Relaxed point defects in MgZn2BeO4 (I-42m)

Each is one defect in a periodic cell, named by the atoms that it adds and removes. Nearby atoms may have rearranged, and its site needn't be the most stable one. Unless it was free, the lattice is the bulk crystal's, which may come from another functional.

Mg in place of one O atom (Be10Mg11O39Zn20, charge +3, atomic moments summing to 0.5 μB), loosely relaxed in r2SCAN:
80
Lattice="-4.3871 0 8.5902 -8.7742 4.3871 0 -6.5806 -6.5806 -4.2951" pbc="T T T"
O -7.819 -5.414 -3.307
O -9.74 -3.437 -3.335
Zn -13.165 -2.153 -2.258
Zn -11.005 -4.38 -2.166
Zn -6.552 -4.433 -2.205
Zn -8.762 -2.211 -2.163
Zn -10.915 -0.024 -2.245
O -11.703 1.411 -1.196
O -10.024 -5.611 -0.99
O -7.511 -3.245 -0.994
O -12.026 -3.108 -1.005
O -5.608 -1.272 -0.968
O -10.015 -1.233 -0.994
O -7.572 1.202 -0.963
Be -10.789 2.348 -0.192
Be -6.552 -2.263 -0.068
Be -11.02 -2.166 -0.084
Mg -8.815 -4.379 -0.049
Mg -8.765 -0.056 -0.033
Mg -4.413 -0.027 -0.016
Be -6.602 2.168 -0.021
Be -15.802 -2.623 0.217
Mg -14.123 -0.985 0.261
Mg -12.288 0.859 0.508
O -16.223 -1.228 0.848
O -5.494 -3.375 0.861
O -14.414 -3.06 0.86
O -10.052 -3.114 0.904
O -3.218 -1.362 0.902
O -7.509 -1.305 0.915
O -12.131 -1.127 0.86
O -10.103 1.148 0.891
O -5.629 1.215 0.932
O -7.584 3.165 0.947
Zn -10.957 -4.386 2.096
Zn -8.769 -2.216 2.096
Zn -2.276 -0.051 2.114
Zn -6.644 0.014 2.103
Zn -8.831 2.159 2.071
Zn -17.605 -2.223 2.154
Zn -13.08 -2.273 2.268
Zn -4.539 -2.106 2.27
Zn -10.855 -0.142 2.251
Zn -15.387 0.056 2.284
O -12.241 0.895 3.166
O -9.698 -5.312 3.281
O -16.593 -3.424 3.302
O -14.153 -1.034 3.298
O -7.87 0.979 3.293
O -9.889 3.281 3.324
O -12.15 -3.477 3.378
O -7.806 -3.359 3.358
O -9.703 -1.056 3.387
O -5.444 -0.914 3.369
Be -13.176 -0.045 4.247
Mg -6.622 2.189 4.218
Mg -10.904 -6.497 4.287
Be -13.174 -4.423 4.327
Be -8.75 -4.375 4.273
Mg -15.351 -2.251 4.283
Mg -10.943 -2.246 4.343
Be -8.769 0.01 4.304
Be -4.413 0.045 4.283
Mg -11.119 2.059 4.272
Mg -6.62 -2.143 4.372
O -16.552 -0.977 5.182
O -12.186 -0.985 5.207
O -14.082 0.982 5.153
O -9.786 0.98 5.229
O -5.374 1.03 5.2
O -12.191 3.428 5.199
O -9.717 -3.462 5.256
O -7.819 -0.896 5.27
Zn -8.778 -2.183 6.401
Zn -10.983 -0.033 6.449
Zn -6.557 0.059 6.413
Zn -13.145 2.178 6.409
Zn -8.811 2.103 6.48
O -5.478 -1.093 7.585
O -7.558 1.213 7.648

Zn in place of one O atom (Be10Mg10O39Zn21, charge +2), relaxed in r2SCAN:
80
Lattice="-4.3871 0 8.5902 -8.7742 4.3871 0 -6.5806 -6.5806 -4.2951" pbc="T T T"
Mg -6.576 -6.537 -4.262
O -7.792 -5.34 -3.296
O -9.747 -3.416 -3.343
Zn -6.559 -4.226 -2.276
Zn -13.029 -2.17 -2.27
Zn -10.963 -4.387 -2.152
Zn -8.779 -2.187 -2.163
Zn -10.909 0.029 -2.195
O -7.539 -3.182 -0.967
O -11.965 -3.148 -0.968
O -10 -1.212 -0.974
O -5.585 -1.232 -0.967
O -7.537 1.23 -0.964
O -11.832 1.321 -1.037
O -9.986 -5.595 -0.946
Zn -14.774 -1.577 -0.735
Mg -8.787 -4.369 0.003
Be -10.963 -2.18 -0.025
Be -6.567 -2.189 -0.024
Mg -8.758 -0.002 -0.022
Mg -4.378 -0.035 0.032
Mg -12.937 0.218 0.049
Be -10.895 2.245 -0.019
Be -6.577 2.177 -0.006
Be -15.89 -2.745 0.596
O -5.599 -3.189 0.913
O -10 -3.139 0.939
O -11.96 -1.22 0.92
O -7.525 -1.219 0.921
O -9.974 1.233 0.939
O -5.598 1.23 0.939
O -14.448 -3.188 0.979
O -16.326 -1.287 0.964
O -3.132 -1.24 0.972
O -7.539 3.188 0.957
Zn -10.974 -4.354 2.133
Zn -8.753 -2.165 2.115
Zn -4.413 -2.179 2.141
Zn -10.926 -0.009 2.116
Zn -6.583 0.012 2.13
Zn -8.748 2.17 2.126
Zn -13.139 -2.181 2.157
Zn -15.32 0.02 2.159
Zn -2.226 0.018 2.151
Zn -17.696 -2.213 2.255
O -16.57 -3.41 3.311
O -12.194 -3.411 3.343
O -7.779 -3.389 3.294
O -14.136 -0.989 3.317
O -9.719 -0.942 3.313
O -5.342 -0.947 3.32
O -12.231 0.909 3.251
O -7.793 0.998 3.331
O -9.761 -5.304 3.363
O -9.765 3.387 3.435
Mg -10.96 -2.143 4.244
Be -13.159 -4.379 4.31
Be -8.738 -4.334 4.253
Mg -15.324 -2.203 4.263
Mg -6.569 -2.163 4.272
Be -13.172 -0.019 4.262
Be -8.755 0.02 4.27
Be -4.382 0.015 4.284
Mg -11.092 2.066 4.267
Mg -6.569 2.177 4.293
O -9.696 -3.337 5.186
O -12.189 -0.964 5.234
O -16.522 -0.927 5.183
O -7.775 -0.921 5.216
O -14.098 0.998 5.198
O -9.76 0.989 5.235
O -5.337 0.982 5.246
O -12.163 3.407 5.229
Zn -8.731 -2.127 6.401
Zn -6.542 -0.012 6.436
Zn -13.164 2.191 6.444
Zn -10.974 -0.021 6.451
Zn -8.796 2.022 6.564
O -5.547 -1.176 7.646
O -7.515 1.174 7.68

Zn in place of one O atom (Be10Mg10O39Zn21, charge +4), loosely relaxed in r2SCAN:
80
Lattice="-4.3871 0 8.5902 -8.7742 4.3871 0 -6.5806 -6.5806 -4.2951" pbc="T T T"
O -9.754 -3.418 -3.342
O -7.664 -5.492 -3.098
Zn -6.752 -3.934 -2.372
Zn -12.738 -2.36 -2.37
Zn -8.824 -2.137 -2.168
Zn -10.918 0.042 -2.192
Zn -10.938 -4.428 -2.138
Zn -15.263 -2.066 -1.901
O -10.034 -1.223 -0.981
O -5.623 -1.246 -0.98
O -11.887 1.277 -1.04
O -10.004 -5.582 -0.888
O -11.945 -3.192 -0.924
O -7.595 -3.156 -0.926
O -7.543 1.238 -0.948
Be -6.445 2.044 -0.138
Be -10.933 2.216 -0.053
Be -10.951 -2.181 0.005
Be -6.58 -2.169 0.003
Mg -4.41 -0.056 -0.007
Mg -8.769 -0.035 -0.047
Mg -8.784 -4.375 0.062
Mg -12.928 0.251 0.16
Be -15.656 -2.527 0.482
O -5.62 -3.174 0.918
O -3.185 -1.28 0.937
O -11.969 -1.229 0.913
O -7.528 -1.199 0.933
O -10.013 1.194 0.888
O -5.602 1.232 0.95
O -14.398 -3.207 1.029
O -9.999 -3.122 0.964
O -16.311 -1.245 0.994
O -7.724 3.367 1.176
Zn -10.963 -4.342 2.127
Zn -13.126 -2.183 2.15
Zn -8.734 -2.165 2.128
Zn -10.947 -0.02 2.125
Zn -8.79 1.916 2.119
Zn -17.62 -2.214 2.195
Zn -4.439 -2.198 2.19
Zn -2.469 -0.065 2.183
Zn -15.33 0.039 2.169
Zn -6.57 -0.014 2.154
O -9.737 -5.318 3.323
O -7.787 -3.393 3.32
O -14.1 -0.966 3.297
O -9.703 -0.921 3.294
O -12.193 0.936 3.28
O -16.574 -3.423 3.358
O -12.191 -3.428 3.384
O -5.341 -0.945 3.351
O -7.766 0.974 3.371
O -9.752 3.384 3.461
Be -8.755 -4.354 4.23
Be -13.284 -4.271 4.195
Mg -15.291 -2.172 4.203
Mg -10.941 -2.104 4.193
Mg -6.575 -2.174 4.292
Be -13.156 -0.008 4.26
Be -8.757 0 4.299
Be -4.405 0.004 4.346
Mg -11.055 2.093 4.334
Mg -6.573 2.166 4.337
O -9.72 -3.361 5.184
O -12.186 -0.983 5.226
O -16.533 -0.942 5.183
O -7.797 -0.949 5.23
O -14.102 0.974 5.197
O -9.75 0.963 5.258
O -5.348 0.976 5.294
O -12.182 3.406 5.259
Zn -8.75 -2.142 6.411
Zn -10.983 -0.033 6.431
Zn -6.59 -0.015 6.421
Zn -13.181 2.167 6.424
Zn -8.782 2.064 6.509
O -5.603 -1.218 7.609
O -7.523 1.187 7.702
Mg -4.417 0.042 8.42

Zn in place of one O atom (Be10Mg10O39Zn21, charge +3, atomic moments summing to 0.6 μB), loosely relaxed in r2SCAN:
80
Lattice="-4.3871 0 8.5902 -8.7742 4.3871 0 -6.5806 -6.5806 -4.2951" pbc="T T T"
O -9.73 -3.435 -3.326
O -7.705 -5.449 -3.185
Zn -6.672 -3.97 -2.323
Zn -12.779 -2.286 -2.322
Zn -8.813 -2.147 -2.157
Zn -10.923 0.042 -2.182
Zn -10.937 -4.428 -2.138
Zn -15.126 -1.924 -1.845
O -10.028 -1.219 -0.971
O -5.622 -1.234 -0.976
O -11.926 1.242 -1.013
O -9.994 -5.598 -0.901
O -11.931 -3.196 -0.932
O -7.59 -3.151 -0.929
O -7.554 1.248 -0.933
Be -6.513 2.111 -0.061
Be -10.951 -2.192 0.005
Be -6.583 -2.171 0.004
Mg -8.772 -0.025 -0.027
Mg -4.419 -0.039 0.012
Mg -13.069 0.101 0.019
Be -10.966 2.194 -0.039
Mg -8.778 -4.384 0.052
Be -15.637 -2.507 0.439
O -5.622 -3.196 0.903
O -3.188 -1.267 0.942
O -11.988 -1.243 0.901
O -7.527 -1.204 0.939
O -10.021 1.198 0.901
O -14.408 -3.217 1.037
O -9.996 -3.134 0.965
O -16.328 -1.26 1.009
O -5.62 1.24 0.965
O -7.694 3.325 1.114
Zn -10.965 -4.359 2.131
Zn -8.746 -2.161 2.134
Zn -10.991 -0.02 2.096
Zn -8.804 1.99 2.12
Zn -17.616 -2.229 2.212
Zn -13.123 -2.201 2.162
Zn -4.433 -2.225 2.151
Zn -15.324 0.02 2.167
Zn -6.575 -0.012 2.162
Zn -2.399 -0.042 2.157
O -9.743 -5.329 3.335
O -7.782 -3.394 3.305
O -14.095 -0.974 3.306
O -5.335 -0.961 3.335
O -9.727 -0.912 3.285
O -12.196 0.943 3.293
O -16.577 -3.423 3.381
O -12.18 -3.436 3.385
O -7.784 0.982 3.358
O -9.729 3.418 3.4
Be -8.746 -4.354 4.228
Mg -15.273 -2.198 4.225
Mg -10.952 -2.103 4.205
Be -13.195 -4.354 4.28
Mg -6.573 -2.176 4.283
Be -13.154 -0.002 4.267
Be -8.77 0.01 4.284
Be -4.396 -0.004 4.325
Mg -11.036 2.117 4.307
Mg -6.579 2.172 4.325
O -9.703 -3.335 5.165
O -12.188 -0.972 5.241
O -16.505 -0.94 5.164
O -7.799 -0.945 5.217
O -14.11 0.976 5.204
O -9.752 0.979 5.257
O -5.351 0.971 5.275
O -12.177 3.401 5.255
Zn -8.739 -2.131 6.419
Zn -10.987 -0.007 6.442
Zn -6.595 -0.007 6.422
Zn -13.179 2.17 6.424
Zn -8.787 2.072 6.535
O -5.627 -1.236 7.602
O -7.522 1.181 7.71
Mg -4.428 0.015 8.436

Be in place of one O atom (Be11Mg10O39Zn20, charge +2), loosely relaxed in r2SCAN:
80
Lattice="-4.3871 0 8.5902 -8.7742 4.3871 0 -6.5806 -6.5806 -4.2951" pbc="T T T"
O -9.751 -3.433 -3.35
O -7.544 -5.639 -2.977
Zn -8.72 -2.234 -2.158
Zn -10.934 0.015 -2.184
Zn -11.043 -4.316 -2.148
Be -15.456 -2.285 -2.117
Zn -6.252 -4.409 -1.942
Zn -13.197 -1.845 -1.947
O -7.482 -3.206 -0.984
O -12.001 -3.089 -0.982
O -9.987 -1.251 -1.013
O -5.613 -1.22 -0.977
O -7.541 1.242 -0.955
O -11.88 1.267 -0.997
O -10.06 -5.532 -0.925
Be -6.43 2.035 -0.152
Mg -8.771 -0.045 -0.066
Mg -13.16 -4.364 -0.021
Mg -8.743 -4.367 -0.019
Be -10.959 -2.181 -0.034
Be -6.57 -2.198 -0.02
Mg -4.399 -0.043 -0.014
Mg -13.051 0.104 0.024
Be -10.93 2.205 -0.039
Be -15.521 -2.367 0.277
O -5.596 -3.172 0.938
O -9.985 -3.141 0.912
O -3.178 -1.256 0.94
O -11.943 -1.225 0.935
O -7.549 -1.231 0.922
O -10.005 1.169 0.903
O -5.62 1.216 0.942
O -14.399 -3.177 0.993
O -16.312 -1.228 0.971
O -7.843 3.444 1.303
Zn -10.951 -4.343 2.095
Zn -8.769 -2.192 2.136
Zn -6.575 -0.054 2.134
Zn -2.478 0.038 2.139
Zn -8.747 1.913 2.102
Zn -17.571 -2.188 2.164
Zn -13.143 -2.162 2.152
Zn -4.411 -2.215 2.169
Zn -15.33 0.028 2.171
Zn -10.961 -0.038 2.15
O -9.726 -5.309 3.294
O -12.203 -3.444 3.346
O -7.785 -3.392 3.325
O -14.131 -0.986 3.341
O -9.741 -0.977 3.342
O -5.342 -0.96 3.344
O -12.178 0.957 3.318
O -9.678 3.478 3.314
O -16.585 -3.425 3.355
O -7.766 0.931 3.371
Mg -10.956 -6.528 4.151
Be -13.315 -4.235 4.154
Be -8.755 -4.352 4.278
Mg -15.372 -2.172 4.317
Mg -10.964 -2.212 4.3
Mg -6.579 -2.181 4.301
Be -13.156 -0.01 4.287
Be -8.77 -0.029 4.303
Be -4.415 0.031 4.311
Mg -10.983 2.182 4.263
O -9.734 -3.402 5.225
O -12.188 -0.982 5.233
O -16.568 -0.945 5.226
O -14.102 0.985 5.221
O -9.748 0.993 5.231
O -12.163 3.437 5.221
O -7.806 -0.963 5.254
O -5.375 0.996 5.258
Zn -8.765 -2.192 6.424
Zn -10.969 -0.023 6.404
Zn -6.585 -0.004 6.419
Zn -13.152 2.203 6.404
Zn -8.779 2.135 6.463
O -5.586 -1.205 7.609
O -7.539 1.207 7.676

Be in place of one O atom (Be11Mg10O39Zn20, charge +4), loosely relaxed in r2SCAN:
80
Lattice="-4.3871 0 8.5902 -8.7742 4.3871 0 -6.5806 -6.5806 -4.2951" pbc="T T T"
Mg -6.646 -6.4 -4.145
O -9.822 -3.401 -3.388
O -7.898 -5.26 -3.236
Zn -6.76 -4.066 -2.316
Zn -12.877 -2.251 -2.224
Zn -8.82 -2.219 -2.244
Zn -10.955 0.063 -2.21
Zn -10.905 -4.398 -2.117
O -10.112 -1.32 -1.099
O -11.862 1.375 -1.072
O -9.975 -5.586 -0.906
O -11.956 -3.207 -0.912
O -7.568 -3.105 -0.916
O -5.574 -1.184 -0.924
O -7.533 1.245 -0.853
Be -6.185 1.937 -0.329
Mg -8.821 -0.298 -0.169
Be -10.991 -2.194 -0.002
Be -6.546 -2.153 0.024
Be -10.882 2.23 -0.028
Mg -13.084 -4.403 0.101
Mg -8.791 -4.332 0.052
Mg -4.291 -0.065 0.069
Mg -12.89 0.338 0.158
Be -15.683 -2.366 0.447
O -9.952 1.074 0.759
O -14.393 -3.116 0.928
O -11.952 -1.167 0.898
O -5.596 1.25 0.94
Zn -8.239 1.831 0.94
O -10.008 -3.095 0.988
O -5.59 -3.123 0.953
O -3.069 -1.278 1.025
O -7.532 -1.187 0.975
O -16.362 -1.157 1.071
O -8.012 3.554 1.696
Zn -13.124 -2.113 2.144
Zn -10.887 0.049 2.136
Zn -10.953 -4.34 2.184
Zn -17.684 -2.154 2.214
Zn -8.752 -2.166 2.179
Zn -4.401 -2.131 2.223
Zn -6.611 0.036 2.171
Zn -2.185 -0.001 2.23
Zn -15.325 0.096 2.199
Be -8.573 2.762 2.978
O -7.921 1.324 3.217
O -16.55 -3.41 3.282
O -14.118 -0.934 3.33
O -9.695 -0.887 3.336
O -5.382 -0.878 3.341
O -12.186 0.954 3.29
O -9.773 -5.321 3.427
O -12.213 -3.379 3.35
O -7.801 -3.369 3.383
O -9.804 3.428 3.571
Mg -15.339 -2.142 4.223
Mg -10.958 -2.111 4.214
Be -13.215 -4.342 4.287
Be -8.78 -4.331 4.296
Mg -6.574 -2.13 4.306
Be -13.158 0.02 4.272
Be -4.376 0.041 4.332
Be -8.806 0.093 4.287
Mg -11.07 2.133 4.35
O -16.59 -0.949 5.229
O -7.763 -0.819 5.195
O -14.096 1.02 5.23
O -9.738 -3.335 5.256
O -12.185 -0.951 5.257
O -9.759 1.011 5.28
O -5.317 0.978 5.313
O -12.205 3.423 5.271
Zn -8.743 -2.056 6.375
Zn -10.918 -0.079 6.407
Zn -8.674 2.128 6.441
Zn -13.189 2.229 6.445
Zn -6.512 -0.016 6.494
O -7.532 1.192 7.664
O -14.25 3.226 7.743

Be in place of one O atom (Be11Mg10O39Zn20, charge +3, atomic moments summing to 0.5 μB), loosely relaxed in r2SCAN:
80
Lattice="-4.3871 0 8.5902 -8.7742 4.3871 0 -6.5806 -6.5806 -4.2951" pbc="T T T"
O -9.762 -3.42 -3.359
O -7.533 -5.652 -2.911
Zn -11.015 -4.345 -2.155
Zn -8.76 -2.202 -2.166
Zn -10.916 0.035 -2.181
Zn -6.445 -4.239 -2.095
Be -15.513 -2.335 -2.091
Zn -13.045 -2.017 -2.081
O -7.536 -3.175 -0.957
O -11.976 -3.132 -0.953
O -10.004 -1.243 -1.003
O -5.613 -1.232 -0.987
O -7.531 1.235 -0.964
O -11.876 1.275 -1.007
O -10.057 -5.527 -0.902
Be -6.391 1.994 -0.195
Mg -8.763 -0.045 -0.068
Mg -13.151 -4.386 0.01
Mg -8.763 -4.36 0.019
Be -10.951 -2.181 -0.016
Be -6.573 -2.182 -0.015
Mg -4.391 -0.058 -0.021
Mg -13.021 0.141 0.039
Be -10.919 2.209 -0.035
Be -15.572 -2.419 0.347
O -5.603 -3.179 0.916
O -9.99 -3.125 0.943
O -3.17 -1.261 0.944
O -11.958 -1.223 0.916
O -7.535 -1.217 0.924
O -9.995 1.175 0.901
O -5.604 1.213 0.93
O -14.396 -3.18 1
O -16.311 -1.227 0.978
O -7.863 3.474 1.368
Zn -10.954 -4.34 2.109
Zn -13.142 -2.152 2.148
Zn -8.749 -2.17 2.136
Zn -6.555 -0.05 2.135
Zn -10.96 -0.039 2.134
Zn -8.748 1.88 2.121
Zn -17.589 -2.187 2.171
Zn -4.42 -2.223 2.164
Zn -15.328 0.038 2.167
Zn -2.516 0.016 2.171
O -9.728 -5.31 3.314
O -7.782 -3.388 3.323
O -14.129 -0.976 3.331
O -9.73 -0.958 3.328
O -5.327 -0.959 3.341
O -12.182 0.947 3.301
O -16.582 -3.424 3.351
O -12.206 -3.436 3.353
O -7.745 0.93 3.378
O -9.686 3.47 3.351
Be -13.351 -4.203 4.121
Mg -10.961 -6.521 4.171
Be -8.75 -4.343 4.256
Mg -15.362 -2.158 4.284
Mg -10.961 -2.176 4.262
Mg -6.569 -2.176 4.294
Be -13.156 -0.005 4.277
Be -8.757 -0.027 4.303
Be -4.412 0.024 4.326
Mg -11.002 2.154 4.273
O -9.729 -3.387 5.207
O -12.194 -0.985 5.226
O -16.561 -0.928 5.219
O -14.096 0.989 5.217
O -9.746 0.983 5.228
O -12.158 3.431 5.226
O -7.795 -0.961 5.251
O -5.361 0.985 5.28
Zn -8.751 -2.179 6.416
Zn -10.971 -0.038 6.394
Zn -6.574 -0.015 6.428
Zn -13.152 2.203 6.41
Zn -8.78 2.112 6.459
O -5.574 -1.203 7.627
O -7.536 1.205 7.676
